Relaxed point defects in AsS (P21/c)

Each is one defect in a periodic cell, named by the atoms that it adds and removes. Nearby atoms may have rearranged, and its site needn't be the most stable one. Unless it was free, the lattice is the bulk crystal's, which may come from another functional.

Co in place of one As atom (As31CoS32, charge -4), loosely relaxed in r2SCAN+rVV10:
64
Lattice="8.8811 0 8.343 1.1023 9.5817 -8.3606 -1.1023 9.5817 8.3606" pbc="T T T"
As 1.691 9.091 -6.695
Co 1.698 11.189 -5.548
S 2.183 9.833 -3.85
As 1.883 6.375 -3.027
S 5.603 9.286 -2.271
S 1.893 12.439 -2.167
As 3.856 6.359 -1.474
As 0.959 4.627 -1.412
As 1.326 14.364 -1.202
As 6.947 8.148 -0.828
S 1.895 9.022 -0.565
S 3.178 14.931 -0.009
S 2.544 5.347 0.071
As 3.668 10.84 0.146
S 7.826 9.972 0.185
S 1.36 2.774 1.191
As 1.173 8.143 1.291
S 4.692 9.211 1.406
S 2.088 11.749 1.527
As 5.879 12.279 1.554
S 5.011 4.607 2.284
S 7.69 7.022 2.487
As 3.339 7.88 2.582
As 0.911 10.228 2.699
As 8.633 12.217 2.834
S 4.883 13.902 2.768
As 2.498 18.302 3.128
S 1.196 5.293 3.654
S 1.605 14.743 3.684
As 5.991 5.92 3.842
As 1.812 3.042 4.119
S 2.441 9.314 4.112
As 6.413 14.966 4.072
S 6.762 9.684 4.282
S 7.534 4.34 4.585
As 2.576 12.956 4.714
S 7.847 13.38 4.739
As 5.614 1.486 5.252
S 4.156 4.706 5.518
As 0.943 6.489 5.474
As 8.236 8.713 5.742
As 5.818 11.095 5.791
S 0.74 12.39 5.93
S 3.872 14.1 6.165
S 7.713 17.155 6.372
As 3.245 6.331 6.635
As 7.537 1.626 6.912
S 6.981 7.212 6.912
S 4.419 9.723 6.909
As 7.917 10.757 7.178
S 0.662 9.344 8.088
S 6.606 14.186 8.184
As 5.506 8.288 8.255
S 5.872 4.045 8.427
As 1.942 11.144 8.666
S 7.048 9.85 8.991
As 5.378 12.875 9.592
As 7.649 4.735 9.706
As 7.916 15.169 9.808
S 2.902 10.211 10.495
S 6.684 6.371 10.916
As 7.369 13.09 11.134
S 6 10.043 12.229
As 7.53 9.434 13.842

Co in place of one As atom (As31CoS32, charge -3, atomic moments summing to 1.3 μB), loosely relaxed in r2SCAN+rVV10:
64
Lattice="8.8811 0 8.343 1.1023 9.5817 -8.3606 -1.1023 9.5817 8.3606" pbc="T T T"
As 1.565 10.076 -5.462
S 3.4 9.585 -4.149
As 1.867 6.262 -2.841
S 1.925 12.264 -2.624
S 5.595 9.321 -1.776
As 3.92 6.23 -1.379
As 1.044 13.962 -1.413
As 1.071 4.443 -1.314
S 1.979 9.056 -0.582
As 6.862 8.247 -0.254
S 2.635 14.519 0.132
S 2.625 5.193 0.193
As 3.166 10.835 0.225
S 7.979 10.048 0.559
As 1.176 8.04 1.202
As 6.073 13.017 1.437
S 1.496 11.687 1.506
As 1.199 17.69 1.485
S 1.136 2.234 1.662
S 4.418 9.673 1.716
S 5.007 5.014 2.397
S 4.99 14.744 2.374
As 3.498 18.09 2.542
S 8.079 6.848 2.649
As 0.39 10.023 2.574
As 3.182 8.089 2.734
As 8.118 12.891 2.939
S 1.375 5.357 3.744
S 1.495 14.555 3.82
As 6.347 15.9 3.757
As 6.354 6.038 3.888
S 6.834 9.585 3.977
S 1.86 9.291 4.152
As 2.482 3.451 4.37
S 7.462 4.193 4.654
S 7.406 14.081 4.663
As 2.603 12.854 4.801
As 5.579 10.943 5.292
As 5.723 1.352 5.556
As 0.756 6.361 5.621
As 8.34 8.955 5.594
S 3.88 4.491 5.89
S 3.998 14.158 6.019
S 4.259 9.591 6.49
S 1.111 11.974 6.512
As 7.632 11.077 6.76
S 7.24 7.483 6.871
S 7.461 16.986 6.85
As 2.837 6.107 7.045
As 7.706 1.48 7.135
S 0.574 9.023 7.891
As 5.451 8.525 8.08
S 6.321 4.451 8.273
S 6.416 14.179 8.279
Co 1.425 11.072 8.436
S 6.795 10.29 8.64
S 3.162 10.138 9.628
As 5.017 12.987 9.635
As 7.904 5.119 9.785
As 7.958 14.735 9.874
S 6.981 6.952 10.776
As 7.043 12.775 11.171
S 5.942 9.818 12.51
As 7.537 9.101 14.286

Co in place of one As atom (As31CoS32, charge +1, atomic moments summing to 1.1 μB), loosely relaxed in r2SCAN+rVV10:
64
Lattice="8.8811 0 8.343 1.1023 9.5817 -8.3606 -1.1023 9.5817 8.3606" pbc="T T T"
As 3.19 8.593 -5.206
S 1.532 10.058 -4.654
As 2.098 6.264 -2.832
S 1.858 12.358 -2.341
S 5.502 9.352 -1.934
As 1.152 4.402 -1.428
As 4.115 6.026 -1.322
As 0.989 14.146 -1.296
As 6.826 8.295 -0.432
S 2.139 9.002 -0.422
S 2.721 4.989 0.142
S 2.552 14.807 0.225
S 7.787 10.312 0.293
As 3.244 10.856 0.321
As 0.617 18.076 1.146
S 1.15 2.326 1.215
As 6.079 13.045 1.171
As 1.431 8.007 1.415
S 1.556 11.656 1.611
S 4.608 9.779 1.789
Co 9.595 10.569 1.8
S 5.054 14.573 2.434
S 5.028 4.788 2.506
S 7.928 6.885 2.585
As 8.177 12.715 2.562
As 0.621 9.96 2.781
As 3.493 8.153 2.874
S 1.651 14.744 3.74
S 1.434 5.263 3.802
As 6.316 5.983 3.921
As 6.496 15.452 3.933
S 7.016 9.706 4.135
S 2.179 9.309 4.325
S 7.609 13.555 4.53
As 2.43 3.395 4.628
As 2.681 12.887 4.553
S 7.612 4.244 4.66
As 5.524 1.393 5.319
As 0.806 6.387 5.592
As 5.699 10.882 5.589
As 8.555 9.095 5.699
S 0.956 12.2 5.868
S 3.866 4.431 6.034
S 4.069 13.92 6.008
S 4.562 9.258 6.662
S 7.503 17.156 6.734
As 7.545 1.654 6.8
S 7.596 7.356 6.777
As 2.854 6.164 7.066
As 7.734 11.036 7.089
S 0.946 9.055 7.885
As 5.907 8.159 8.097
S 6.352 4.651 8.159
S 6.387 14.081 8.293
As 1.918 10.862 8.803
S 7.035 9.974 8.885
As 7.964 5.144 9.721
As 5.164 12.85 9.773
As 7.912 14.832 9.829
S 2.636 9.896 10.745
S 7.048 6.76 11.008
As 7.257 12.834 11.201
S 5.791 9.797 12.297
As 7.342 9.248 13.88
